Relaxed surfaces of Pt7FeCo (P312)

Miller indices refer to the conventional cell with roughly a = 4.8 Å, c = 6.7 Å. A slab's termination, or an adsorbate's site, needn't be the most stable one. Unless it was free, the lattice is the bulk crystal's, which may come from another functional.

A (0001) slab (2 Co, 2 Fe and 14 Pt atoms, net moment 15.7 μB), relaxed in r2SCAN:
18
Lattice="4.7624 0 0 -2.3812 4.1244 0 0 0 25.2833" pbc="T T F"
Pt 3.141 0.004 7.119
Pt 0.814 1.403 7.119
Pt 3.189 2.718 7.119
Pt 0 0 9.293
Co 2.381 1.375 9.262
Fe 0 2.75 9.277
Pt 1.618 0.001 11.448
Pt 3.952 1.401 11.448
Pt 1.573 2.722 11.448
Pt 3.144 0.001 13.835
Pt 0.81 1.401 13.835
Pt 3.189 2.722 13.835
Pt 0 0 15.99
Co 2.381 1.375 16.022
Fe 0 2.75 16.007
Pt 1.622 0.004 18.164
Pt 3.948 1.403 18.164
Pt 1.573 2.718 18.164
